Relaxed structures from a DFT study of a neutral Ge atom on In's site in clean InP(001)-2×4 with mixed dimers

They can include metastable forms and reference structures, such as a clean host or a free molecule. Learned potentials proposed many of the starting structures, and made any amorphous part.

A slab (GeH24In81P82, net moment 1 μB), relaxed in r2SCAN+rVV10 with the first 56 atoms held:
188
Lattice="16.6476 0 0 0 16.6476 0 0 0 27.5" pbc="T T F"
H 0.994 0 6
H 3.168 0 6
H 7.33 0 6
H 9.317 0 6
H 11.492 0 6
H 15.654 0 6
H 3.168 4.162 6
H 5.155 4.162 6
H 7.33 4.162 6
H 11.492 4.162 6
H 13.479 4.162 6
H 15.654 4.162 6
H 0.994 8.324 6
H 3.168 8.324 6
H 7.33 8.324 6
H 9.317 8.324 6
H 11.492 8.324 6
H 15.654 8.324 6
H 3.168 12.486 6
H 5.155 12.486 6
H 7.33 12.486 6
H 11.492 12.486 6
H 13.479 12.486 6
H 15.654 12.486 6
P 2.081 0 6.929
P 6.243 0 6.929
P 10.405 0 6.929
P 14.567 0 6.929
P 2.081 4.162 6.929
P 6.243 4.162 6.929
P 10.405 4.162 6.929
P 14.567 4.162 6.929
P 2.081 8.324 6.929
P 6.243 8.324 6.929
P 10.405 8.324 6.929
P 14.567 8.324 6.929
P 2.081 12.486 6.929
P 6.243 12.486 6.929
P 10.405 12.486 6.929
P 14.567 12.486 6.929
In 2.081 2.081 8.4
In 6.243 2.081 8.4
In 10.405 2.081 8.4
In 14.567 2.081 8.4
In 2.081 6.243 8.4
In 6.243 6.243 8.4
In 10.405 6.243 8.4
In 14.567 6.243 8.4
In 2.081 10.405 8.4
In 6.243 10.405 8.4
In 10.405 10.405 8.4
In 14.567 10.405 8.4
In 2.081 14.567 8.4
In 6.243 14.567 8.4
In 10.405 14.567 8.4
In 14.567 14.567 8.4
P 4.173 2.044 9.877
P 12.515 2.045 9.879
P 0.021 2.105 9.872
P 8.344 2.112 9.869
P 0.02 6.212 9.865
P 8.344 6.215 9.867
P 4.177 6.277 9.876
P 12.512 6.277 9.877
P 0.021 10.432 9.868
P 4.175 10.371 9.874
P 8.344 10.436 9.869
P 12.514 10.372 9.875
P 0.02 14.539 9.868
P 8.344 14.54 9.867
P 4.175 14.601 9.88
P 12.514 14.6 9.881
In 8.369 0.001 11.312
In 4.182 4.161 11.315
In 12.557 4.161 11.315
In 0.045 8.32 11.308
In 8.369 8.324 11.31
In 4.178 12.482 11.319
In 12.561 12.483 11.32
In 0.045 16.643 11.321
In 4.23 0 11.4
In 12.606 0 11.399
In 0.095 4.162 11.361
In 8.419 4.165 11.368
In 4.239 8.326 11.389
In 12.596 8.326 11.388
In 0.095 12.486 11.361
In 8.419 12.49 11.367
P 6.321 0.007 12.831
P 10.466 0.008 12.786
P 6.284 4.159 12.764
P 10.502 4.16 12.809
P 14.652 4.169 12.808
P 2.112 8.314 12.816
P 6.322 8.331 12.83
P 10.464 8.332 12.785
P 6.285 12.487 12.763
P 10.502 12.488 12.809
P 14.657 12.478 12.815
P 2.107 16.635 12.838
P 2.135 4.171 12.852
P 14.674 8.315 12.859
P 2.13 12.478 12.859
P 14.679 16.637 12.881
In 2.091 2.082 14.307
In 6.321 2.107 14.272
In 10.458 2.081 14.273
In 14.688 2.107 14.308
In 6.291 6.222 14.254
In 10.488 6.25 14.253
In 14.678 6.227 14.324
In 2.103 6.253 14.327
In 2.094 10.382 14.311
In 6.322 10.434 14.267
In 10.457 10.408 14.268
In 14.687 10.408 14.311
In 6.291 14.547 14.257
In 14.69 14.53 14.335
In 2.091 14.555 14.337
In 10.489 14.575 14.257
P 4.21 2.104 15.706
P 12.57 2.104 15.707
P 4.212 6.221 15.736
P 8.39 6.227 15.677
P 12.57 6.223 15.734
P 4.213 10.433 15.703
P 12.568 10.433 15.702
P 8.39 10.452 15.746
P 4.21 14.544 15.738
P 8.39 14.548 15.682
P 12.572 14.546 15.736
P 8.389 2.128 15.751
P 0.066 2.114 15.876
P 0.065 6.307 15.913
P 0.067 10.302 15.909
P 0.066 14.513 15.915
In 4.192 0.018 17.138
In 12.601 0.018 17.138
In 4.181 8.347 17.13
In 8.388 8.31 17.126
In 12.615 8.348 17.129
In 8.387 16.631 17.129
In 4.241 4.142 17.224
In 12.531 4.145 17.222
In 8.394 4.223 17.237
In 4.243 12.469 17.228
In 8.394 12.537 17.241
In 12.528 12.471 17.224
Ge 0.066 8.31 17.315
In 0.064 0.008 17.372
In 0.071 4.177 17.429
In 0.071 12.415 17.441
P 6.287 8.262 18.548
P 10.499 8.261 18.536
P 10.492 16.579 18.548
P 6.292 16.582 18.558
P 6.331 4.222 18.725
P 10.45 4.218 18.731
P 2.093 8.387 18.732
P 14.694 8.388 18.739
P 6.333 12.529 18.732
P 10.448 12.525 18.736
P 2.203 0.062 18.834
P 14.582 0.061 18.843
P 2.216 4.105 18.88
P 14.564 4.11 18.872
P 2.22 12.42 18.887
P 14.559 12.423 18.875
In 3.193 6.3 19.78
In 13.584 6.302 19.785
In 3.23 14.584 19.822
In 13.55 14.582 19.825
In 6.491 2.021 20.03
In 10.307 2.012 20.032
In 3.46 2.06 20.022
In 13.325 2.066 20.012
In 3.432 10.333 19.99
In 13.354 10.339 19.981
In 6.483 10.33 20.05
In 10.31 10.322 20.051
In 6.023 6.299 20.311
In 10.75 6.302 20.305
In 6.042 14.605 20.313
In 10.737 14.607 20.307
In 8.387 7.46 21.327
In 8.391 15.773 21.348
P 8.396 1.662 21.697
P 8.395 9.99 21.713

A slab (GeH24In81P82, net moment 1 μB), relaxed in r2SCAN+rVV10 with the first 56 atoms held:
188
Lattice="16.6476 0 0 0 16.6476 0 0 0 27.5" pbc="T T F"
H 0.994 0 6
H 3.168 0 6
H 7.33 0 6
H 9.317 0 6
H 11.492 0 6
H 15.654 0 6
H 3.168 4.162 6
H 5.155 4.162 6
H 7.33 4.162 6
H 11.492 4.162 6
H 13.479 4.162 6
H 15.654 4.162 6
H 0.994 8.324 6
H 3.168 8.324 6
H 7.33 8.324 6
H 9.317 8.324 6
H 11.492 8.324 6
H 15.654 8.324 6
H 3.168 12.486 6
H 5.155 12.486 6
H 7.33 12.486 6
H 11.492 12.486 6
H 13.479 12.486 6
H 15.654 12.486 6
P 2.081 0 6.929
P 6.243 0 6.929
P 10.405 0 6.929
P 14.567 0 6.929
P 2.081 4.162 6.929
P 6.243 4.162 6.929
P 10.405 4.162 6.929
P 14.567 4.162 6.929
P 2.081 8.324 6.929
P 6.243 8.324 6.929
P 10.405 8.324 6.929
P 14.567 8.324 6.929
P 2.081 12.486 6.929
P 6.243 12.486 6.929
P 10.405 12.486 6.929
P 14.567 12.486 6.929
In 2.081 2.081 8.4
In 6.243 2.081 8.4
In 10.405 2.081 8.4
In 14.567 2.081 8.4
In 2.081 6.243 8.4
In 6.243 6.243 8.4
In 10.405 6.243 8.4
In 14.567 6.243 8.4
In 2.081 10.405 8.4
In 6.243 10.405 8.4
In 10.405 10.405 8.4
In 14.567 10.405 8.4
In 2.081 14.567 8.4
In 6.243 14.567 8.4
In 10.405 14.567 8.4
In 14.567 14.567 8.4
P 4.173 2.045 9.877
P 12.516 2.047 9.88
P 0.02 2.103 9.872
P 8.345 2.11 9.868
P 0.02 6.213 9.864
P 8.344 6.216 9.867
P 4.176 6.279 9.876
P 12.512 6.278 9.878
P 0.02 10.432 9.868
P 4.174 10.372 9.874
P 8.344 10.437 9.868
P 12.514 10.374 9.876
P 0.02 14.537 9.867
P 8.344 14.541 9.865
P 4.174 14.598 9.881
P 12.515 14.597 9.883
In 8.37 -0.001 11.313
In 4.184 4.162 11.314
In 12.56 4.163 11.319
In 0.044 8.32 11.305
In 8.372 8.325 11.31
In 4.175 12.48 11.323
In 12.563 12.481 11.327
In 0.041 16.64 11.321
In 4.23 -0.001 11.397
In 12.601 -0.001 11.399
In 0.093 4.161 11.358
In 8.423 4.164 11.365
In 4.243 8.328 11.388
In 12.595 8.328 11.389
In 0.092 12.486 11.361
In 8.421 12.492 11.365
P 6.32 0.009 12.829
P 10.463 0.004 12.79
P 2.132 4.168 12.849
P 6.288 4.159 12.759
P 10.504 4.161 12.81
P 14.657 4.176 12.814
P 2.112 8.316 12.812
P 6.324 8.335 12.829
P 10.465 8.335 12.788
P 6.285 12.491 12.759
P 10.502 12.491 12.81
P 14.662 12.475 12.824
P 2.106 16.631 12.831
P 14.675 8.316 12.859
P 2.123 12.473 12.863
P 14.673 16.632 12.878
In 6.305 6.223 14.246
In 2.093 2.075 14.299
In 6.325 2.109 14.27
In 10.456 2.08 14.273
In 14.684 2.104 14.301
In 14.669 6.234 14.331
In 2.112 6.253 14.315
In 10.496 6.251 14.255
In 2.089 10.376 14.315
In 6.329 10.44 14.264
In 10.46 10.413 14.271
In 14.685 10.402 14.32
In 6.292 14.55 14.256
In 14.673 14.531 14.344
In 2.085 14.555 14.336
In 10.488 14.574 14.27
P 4.211 2.097 15.696
P 12.569 2.099 15.7
P 4.219 6.211 15.719
P 8.397 6.234 15.675
P 12.57 6.232 15.745
P 4.212 10.446 15.69
P 12.57 10.441 15.703
P 8.391 10.466 15.746
P 4.207 14.544 15.73
P 8.383 14.549 15.686
P 8.39 2.134 15.754
P 12.564 14.527 15.754
P 0.067 2.108 15.861
P 0.076 6.306 15.92
P 0.068 10.29 15.938
P 0.059 14.514 15.908
In 4.193 0.014 17.135
In 12.598 0.011 17.134
In 4.171 8.347 17.087
In 8.421 8.324 17.123
In 12.644 8.368 17.139
In 8.385 16.634 17.129
In 4.24 4.134 17.211
In 12.532 4.14 17.213
In 8.399 4.232 17.237
In 4.229 12.475 17.226
Ge 0.057 8.288 17.281
In 12.518 12.448 17.267
In 8.396 12.541 17.26
In 0.059 0.007 17.369
In 0.072 4.155 17.428
In 0.036 12.437 17.465
P 6.278 8.275 18.505
P 10.527 8.321 18.538
P 10.489 16.597 18.546
P 6.289 16.581 18.558
P 6.324 4.221 18.715
P 10.459 4.233 18.731
P 2.042 8.37 18.661
P 14.771 8.4 18.701
P 6.312 12.532 18.737
P 2.201 0.061 18.827
P 14.58 0.064 18.838
P 10.435 12.519 18.758
P 2.216 4.089 18.867
P 14.57 4.083 18.857
P 2.201 12.441 18.871
P 14.545 12.404 18.893
In 3.176 6.294 19.746
In 13.646 6.304 19.728
In 3.231 14.588 19.829
In 13.567 14.574 19.813
In 6.481 2.021 20.03
In 10.296 2.028 20.03
In 3.459 2.051 20.015
In 13.321 2.054 20.022
In 3.365 10.342 19.986
In 6.519 10.321 20.013
In 10.429 10.344 20.159
In 6.037 6.324 20.264
In 10.794 6.348 20.258
In 13.571 10.324 20.331
In 6.048 14.611 20.326
In 10.754 14.614 20.288
In 8.415 7.459 21.337
In 8.414 15.774 21.344
P 8.388 1.666 21.691
P 8.377 9.98 21.699

A slab (GeH24In81P82, net moment 1 μB), relaxed in r2SCAN+rVV10 with the first 56 atoms held:
188
Lattice="16.6476 0 0 0 16.6476 0 0 0 27.5" pbc="T T F"
H 0.994 0 6
H 3.168 0 6
H 7.33 0 6
H 9.317 0 6
H 11.492 0 6
H 15.654 0 6
H 3.168 4.162 6
H 5.155 4.162 6
H 7.33 4.162 6
H 11.492 4.162 6
H 13.479 4.162 6
H 15.654 4.162 6
H 0.994 8.324 6
H 3.168 8.324 6
H 7.33 8.324 6
H 9.317 8.324 6
H 11.492 8.324 6
H 15.654 8.324 6
H 3.168 12.486 6
H 5.155 12.486 6
H 7.33 12.486 6
H 11.492 12.486 6
H 13.479 12.486 6
H 15.654 12.486 6
P 2.081 0 6.929
P 6.243 0 6.929
P 10.405 0 6.929
P 14.567 0 6.929
P 2.081 4.162 6.929
P 6.243 4.162 6.929
P 10.405 4.162 6.929
P 14.567 4.162 6.929
P 2.081 8.324 6.929
P 6.243 8.324 6.929
P 10.405 8.324 6.929
P 14.567 8.324 6.929
P 2.081 12.486 6.929
P 6.243 12.486 6.929
P 10.405 12.486 6.929
P 14.567 12.486 6.929
In 2.081 2.081 8.4
In 6.243 2.081 8.4
In 10.405 2.081 8.4
In 14.567 2.081 8.4
In 2.081 6.243 8.4
In 6.243 6.243 8.4
In 10.405 6.243 8.4
In 14.567 6.243 8.4
In 2.081 10.405 8.4
In 6.243 10.405 8.4
In 10.405 10.405 8.4
In 14.567 10.405 8.4
In 2.081 14.567 8.4
In 6.243 14.567 8.4
In 10.405 14.567 8.4
In 14.567 14.567 8.4
P 12.513 2.042 9.872
P 0.022 2.102 9.867
P 4.187 2.066 9.893
P 8.333 2.127 9.883
P 0.021 6.218 9.863
P 8.342 6.213 9.861
P 4.178 6.283 9.872
P 12.511 6.282 9.875
P 0.021 10.432 9.866
P 4.185 10.354 9.89
P 8.335 10.417 9.883
P 12.513 10.372 9.872
P 0.02 14.538 9.86
P 8.342 14.535 9.864
P 4.177 14.602 9.875
P 12.511 14.601 9.872
In 8.368 -0.001 11.309
In 0.091 4.162 11.349
In 4.177 4.19 11.328
In 12.563 4.161 11.3
In 0.04 8.324 11.311
In 8.375 8.298 11.325
In 4.178 12.483 11.315
In 12.559 12.486 11.311
In 0.044 16.639 11.315
In 4.227 0.003 11.394
In 8.429 4.188 11.381
In 4.221 8.304 11.412
In 12.612 8.33 11.389
In 0.094 12.489 11.358
In 8.416 12.485 11.368
In 12.606 16.644 11.389
P 6.319 0.024 12.821
P 10.466 -0.001 12.772
P 10.511 4.149 12.801
P 2.133 4.159 12.839
P 14.649 4.165 12.79
P 6.29 4.291 12.842
P 2.102 8.332 12.827
P 10.469 8.345 12.777
P 2.134 12.493 12.842
P 6.282 12.457 12.757
P 10.502 12.486 12.797
P 14.65 12.492 12.794
P 2.107 16.628 12.824
P 6.317 8.203 12.903
P 14.677 8.325 12.869
P 14.675 16.632 12.864
Ge 6.297 6.227 14.222
In 10.459 6.252 14.212
In 2.082 2.068 14.294
In 6.317 2.121 14.28
In 10.47 2.064 14.26
In 14.684 2.1 14.287
In 2.139 6.244 14.295
In 14.691 6.216 14.313
In 2.079 10.418 14.317
In 6.312 10.413 14.296
In 10.463 10.418 14.272
In 14.698 10.44 14.308
In 6.275 14.542 14.255
In 14.689 14.533 14.33
In 2.095 14.558 14.342
In 10.489 14.57 14.252
P 8.246 6.231 15.549
P 4.368 6.244 15.608
P 4.205 2.092 15.681
P 8.395 2.113 15.721
P 12.573 2.095 15.691
P 12.545 6.226 15.698
P 4.203 10.438 15.696
P 12.573 10.435 15.691
P 8.39 10.457 15.734
P 4.207 14.514 15.74
P 8.384 14.537 15.657
P 12.57 14.536 15.724
P 0.057 2.086 15.85
P 0.101 6.23 15.866
P 0.062 10.423 15.88
P 0.062 14.547 15.903
In 12.598 0.006 17.126
In 8.325 8.311 17.099
In 12.598 8.344 17.113
In 4.242 8.363 17.13
In 4.187 16.646 17.118
In 8.379 16.613 17.111
In 4.298 4.154 17.156
In 8.349 4.216 17.172
In 12.523 4.15 17.188
In 8.363 12.543 17.249
In 12.528 12.465 17.226
In 4.233 12.439 17.278
In 0.055 0.013 17.373
In 0.07 4.146 17.383
In 0.092 8.324 17.377
In 0.093 12.476 17.453
P 10.46 8.235 18.47
P 6.287 16.579 18.531
P 10.483 16.573 18.52
P 6.298 8.264 18.57
P 6.338 4.223 18.7
P 10.412 4.236 18.65
P 6.33 12.504 18.742
P 10.434 12.526 18.716
P 2.201 0.066 18.815
P 14.568 0.055 18.838
P 2.253 4.12 18.778
P 14.557 4.115 18.836
P 2.25 8.406 18.77
P 14.577 8.376 18.806
P 2.222 12.385 18.903
P 14.556 12.418 18.872
In 3.219 6.281 19.763
In 13.518 6.265 19.79
In 3.195 14.562 19.797
In 13.531 14.568 19.819
In 6.475 2.016 20.002
In 10.279 2.026 19.971
In 3.468 2.075 19.958
In 13.302 2.077 19.963
In 10.224 10.306 19.991
In 13.295 10.367 20.014
In 6.269 10.323 20.155
In 6.011 6.284 20.31
In 10.692 6.296 20.263
In 6.007 14.596 20.279
In 10.713 14.608 20.303
In 3.211 10.345 20.46
In 8.352 7.466 21.331
In 8.349 15.775 21.316
P 8.388 1.671 21.657
P 8.357 9.982 21.679

A slab (GeH24In81P82, net moment 1 μB), relaxed in r2SCAN+rVV10 with the first 56 atoms held:
188
Lattice="16.6476 0 0 0 16.6476 0 0 0 27.5" pbc="T T F"
H 0.994 0 6
H 3.168 0 6
H 7.33 0 6
H 9.317 0 6
H 11.492 0 6
H 15.654 0 6
H 3.168 4.162 6
H 5.155 4.162 6
H 7.33 4.162 6
H 11.492 4.162 6
H 13.479 4.162 6
H 15.654 4.162 6
H 0.994 8.324 6
H 3.168 8.324 6
H 7.33 8.324 6
H 9.317 8.324 6
H 11.492 8.324 6
H 15.654 8.324 6
H 3.168 12.486 6
H 5.155 12.486 6
H 7.33 12.486 6
H 11.492 12.486 6
H 13.479 12.486 6
H 15.654 12.486 6
P 2.081 0 6.929
P 6.243 0 6.929
P 10.405 0 6.929
P 14.567 0 6.929
P 2.081 4.162 6.929
P 6.243 4.162 6.929
P 10.405 4.162 6.929
P 14.567 4.162 6.929
P 2.081 8.324 6.929
P 6.243 8.324 6.929
P 10.405 8.324 6.929
P 14.567 8.324 6.929
P 2.081 12.486 6.929
P 6.243 12.486 6.929
P 10.405 12.486 6.929
P 14.567 12.486 6.929
In 2.081 2.081 8.4
In 6.243 2.081 8.4
In 10.405 2.081 8.4
In 14.567 2.081 8.4
In 2.081 6.243 8.4
In 6.243 6.243 8.4
In 10.405 6.243 8.4
In 14.567 6.243 8.4
In 2.081 10.405 8.4
In 6.243 10.405 8.4
In 10.405 10.405 8.4
In 14.567 10.405 8.4
In 2.081 14.567 8.4
In 6.243 14.567 8.4
In 10.405 14.567 8.4
In 14.567 14.567 8.4
P 12.513 2.042 9.871
P 0.022 2.102 9.867
P 4.186 2.067 9.893
P 8.334 2.127 9.881
P 0.021 6.216 9.864
P 8.342 6.213 9.862
P 4.178 6.281 9.872
P 12.511 6.279 9.875
P 0.022 10.431 9.867
P 4.184 10.353 9.89
P 8.336 10.42 9.881
P 12.513 10.371 9.871
P 0.02 14.539 9.861
P 8.342 14.537 9.865
P 4.177 14.604 9.876
P 12.511 14.603 9.872
In 8.365 0.001 11.31
In 4.178 4.189 11.332
In 12.564 4.158 11.302
In 0.041 8.322 11.313
In 8.377 8.301 11.322
In 4.177 12.483 11.312
In 12.557 12.487 11.308
In 0.044 16.64 11.317
In 4.225 0.005 11.396
In 0.092 4.161 11.352
In 8.427 4.186 11.381
In 4.223 8.303 11.412
In 12.612 8.328 11.386
In 0.093 12.489 11.357
In 8.416 12.486 11.367
In 12.605 16.646 11.391
P 6.316 0.029 12.823
P 10.464 0.002 12.771
P 10.51 4.146 12.8
P 2.133 4.156 12.843
P 14.65 4.161 12.792
P 6.291 4.288 12.843
P 2.105 8.326 12.828
P 10.47 8.345 12.775
P 2.134 12.495 12.841
P 6.28 12.458 12.757
P 10.502 12.487 12.796
P 14.648 12.494 12.793
P 2.105 16.632 12.827
P 6.321 8.205 12.899
P 14.676 8.321 12.868
P 14.675 16.635 12.866
Ge 6.293 6.228 14.218
In 10.456 6.249 14.206
In 10.486 14.572 14.248
In 2.08 2.068 14.306
In 6.313 2.123 14.289
In 10.465 2.065 14.266
In 14.689 2.1 14.297
In 2.142 6.239 14.303
In 14.688 6.212 14.314
In 2.081 10.417 14.308
In 6.311 10.411 14.289
In 10.463 10.418 14.268
In 14.688 10.439 14.299
In 6.274 14.544 14.25
In 14.686 14.535 14.329
In 2.093 14.56 14.343
P 8.246 6.223 15.542
P 4.366 6.216 15.621
P 4.202 2.093 15.693
P 8.391 2.113 15.729
P 12.571 2.095 15.691
P 12.541 6.219 15.697
P 4.202 10.434 15.696
P 12.569 10.434 15.694
P 8.388 10.456 15.731
P 4.207 14.537 15.739
P 8.382 14.544 15.652
P 12.567 14.543 15.722
P 0.058 2.085 15.865
P 0.099 6.226 15.867
P 0.058 10.423 15.867
P 0.059 14.55 15.903
In 12.597 0.011 17.132
In 4.236 8.34 17.106
In 8.33 8.302 17.081
In 12.589 8.336 17.107
In 8.37 16.615 17.123
In 4.184 0.015 17.15
In 4.28 4.133 17.199
In 12.517 4.145 17.194
In 8.333 4.214 17.185
In 4.233 12.459 17.248
In 8.371 12.549 17.234
In 12.52 12.473 17.22
In 0.064 0.008 17.391
In 0.078 4.15 17.4
In 0.072 8.328 17.359
In 0.071 12.471 17.434
P 10.453 8.23 18.467
P 6.288 16.58 18.548
P 10.48 16.58 18.523
P 6.295 8.248 18.555
P 6.334 4.207 18.719
P 10.405 4.228 18.655
P 6.328 12.526 18.727
P 10.429 12.531 18.714
P 2.203 0.08 18.833
P 14.565 0.058 18.841
P 2.244 4.102 18.813
P 14.553 4.108 18.836
P 2.237 8.384 18.762
P 14.57 8.371 18.804
P 2.211 12.407 18.887
P 14.548 12.426 18.872
In 3.22 6.259 19.767
In 13.52 6.253 19.786
In 3.198 14.584 19.798
In 13.52 14.579 19.823
In 10.257 2.024 19.989
In 13.298 2.075 19.995
In 10.266 10.305 19.987
In 13.303 10.369 19.99
In 6.39 2.006 20.064
In 6.397 10.33 20.072
In 3.357 2.079 20.184
In 3.359 10.359 20.185
In 6.015 6.273 20.308
In 10.7 6.287 20.256
In 6.006 14.606 20.298
In 10.7 14.615 20.301
In 8.362 7.451 21.322
In 8.346 15.793 21.329
P 8.37 1.68 21.671
P 8.38 9.978 21.672

A slab (GeH24In81P82, net moment 1 μB), relaxed in r2SCAN+rVV10 with the first 56 atoms held:
188
Lattice="16.6476 0 0 0 16.6476 0 0 0 27.5" pbc="T T F"
H 0.994 0 6
H 3.168 0 6
H 7.33 0 6
H 9.317 0 6
H 11.492 0 6
H 15.654 0 6
H 3.168 4.162 6
H 5.155 4.162 6
H 7.33 4.162 6
H 11.492 4.162 6
H 13.479 4.162 6
H 15.654 4.162 6
H 0.994 8.324 6
H 3.168 8.324 6
H 7.33 8.324 6
H 9.317 8.324 6
H 11.492 8.324 6
H 15.654 8.324 6
H 3.168 12.486 6
H 5.155 12.486 6
H 7.33 12.486 6
H 11.492 12.486 6
H 13.479 12.486 6
H 15.654 12.486 6
P 2.081 0 6.929
P 6.243 0 6.929
P 10.405 0 6.929
P 14.567 0 6.929
P 2.081 4.162 6.929
P 6.243 4.162 6.929
P 10.405 4.162 6.929
P 14.567 4.162 6.929
P 2.081 8.324 6.929
P 6.243 8.324 6.929
P 10.405 8.324 6.929
P 14.567 8.324 6.929
P 2.081 12.486 6.929
P 6.243 12.486 6.929
P 10.405 12.486 6.929
P 14.567 12.486 6.929
In 2.081 2.081 8.4
In 6.243 2.081 8.4
In 10.405 2.081 8.4
In 14.567 2.081 8.4
In 2.081 6.243 8.4
In 6.243 6.243 8.4
In 10.405 6.243 8.4
In 14.567 6.243 8.4
In 2.081 10.405 8.4
In 6.243 10.405 8.4
In 10.405 10.405 8.4
In 14.567 10.405 8.4
In 2.081 14.567 8.4
In 6.243 14.567 8.4
In 10.405 14.567 8.4
In 14.567 14.567 8.4
P 12.514 2.042 9.873
P 0.029 2.121 9.884
P 4.168 2.054 9.882
P 8.343 2.108 9.867
P 0.023 6.215 9.865
P 8.343 6.214 9.866
P 4.175 6.281 9.873
P 12.513 6.278 9.876
P 0.029 10.412 9.883
P 4.168 10.361 9.881
P 8.344 10.435 9.867
P 12.514 10.369 9.874
P 0.02 14.539 9.865
P 8.343 14.536 9.865
P 4.174 14.604 9.876
P 12.512 14.601 9.874
In 4.187 4.176 11.316
In 12.552 4.158 11.306
In 0.048 8.3 11.336
In 8.377 8.324 11.308
In 4.178 12.483 11.309
In 12.55 12.484 11.311
In 0.04 16.646 11.317
In 8.368 16.643 11.311
In 4.226 0.004 11.395
In 0.098 4.183 11.378
In 8.424 4.162 11.363
In 4.239 8.314 11.4
In 12.602 8.325 11.392
In 0.088 12.483 11.357
In 8.417 12.488 11.367
In 12.599 16.645 11.394
P 2.104 0.012 12.827
P 6.316 0.001 12.823
P 10.463 0 12.782
P 6.285 4.149 12.755
P 10.503 4.154 12.806
P 14.645 4.157 12.796
P 6.325 8.339 12.825
P 10.468 8.33 12.785
P 2.132 12.471 12.841
P 6.279 12.484 12.756
P 10.499 12.481 12.806
P 14.643 12.491 12.796
P 2.147 4.266 12.91
P 2.124 8.219 12.891
P 14.674 8.322 12.872
P 14.671 16.634 12.869
In 6.261 6.22 14.22
In 2.081 2.099 14.318
In 6.322 2.096 14.266
In 10.458 2.072 14.268
In 14.675 2.097 14.302
Ge 2.097 6.236 14.289
In 10.492 6.244 14.251
In 14.712 6.21 14.306
In 2.083 10.388 14.317
In 6.321 10.439 14.27
In 10.458 10.404 14.273
In 14.675 10.438 14.306
In 6.284 14.543 14.252
In 14.672 14.534 14.331
In 2.082 14.561 14.321
In 10.486 14.568 14.257
P 4.076 6.219 15.619
P 4.206 2.096 15.691
P 8.388 2.117 15.739
P 12.564 2.098 15.704
P 8.363 6.22 15.65
P 12.595 6.216 15.721
P 4.205 10.434 15.695
P 8.387 10.447 15.744
P 12.563 10.426 15.709
P 4.198 14.538 15.723
P 8.382 14.54 15.669
P 12.562 14.538 15.739
P 0.192 6.214 15.795
P 0.052 2.087 15.864
P 0.054 10.413 15.865
P 0.057 14.547 15.894
In 4.179 0.008 17.129
In 12.589 0.012 17.142
In 4.136 8.332 17.093
In 8.378 8.296 17.114
In 12.594 8.334 17.136
In 8.381 16.621 17.122
In 4.188 4.146 17.184
In 12.527 4.141 17.219
In 8.39 4.214 17.215
In 4.229 12.469 17.227
In 8.389 12.535 17.238
In 12.517 12.462 17.238
In 0.074 8.31 17.34
In 0.047 0.003 17.378
In 0.08 4.152 17.393
In 0.054 12.469 17.424
P 6.251 8.216 18.493
P 10.477 8.252 18.534
P 6.28 16.572 18.539
P 10.478 16.582 18.543
P 6.303 4.217 18.664
P 10.435 4.209 18.715
P 6.324 12.518 18.718
P 10.431 12.528 18.738
P 2.193 0.057 18.824
P 14.568 0.061 18.845
P 2.192 8.369 18.815
P 14.595 8.365 18.814
P 2.207 4.107 18.869
P 14.575 4.105 18.853
P 2.202 12.423 18.88
P 14.554 12.419 18.879
In 3.237 6.257 19.823
In 13.559 6.252 19.802
In 3.225 14.581 19.816
In 13.54 14.577 19.817
In 6.458 2.02 20.005
In 10.315 2.01 20.047
In 3.441 2.056 20.02
In 13.34 2.077 20.049
In 6.444 10.296 20.005
In 3.428 10.374 20.03
In 10.32 10.321 20.058
In 13.359 10.36 20.071
In 6.052 6.269 20.282
In 10.749 6.283 20.294
In 6.038 14.599 20.304
In 10.728 14.615 20.306
In 8.398 7.436 21.317
In 8.378 15.792 21.334
P 8.363 1.683 21.674
P 8.354 9.963 21.665
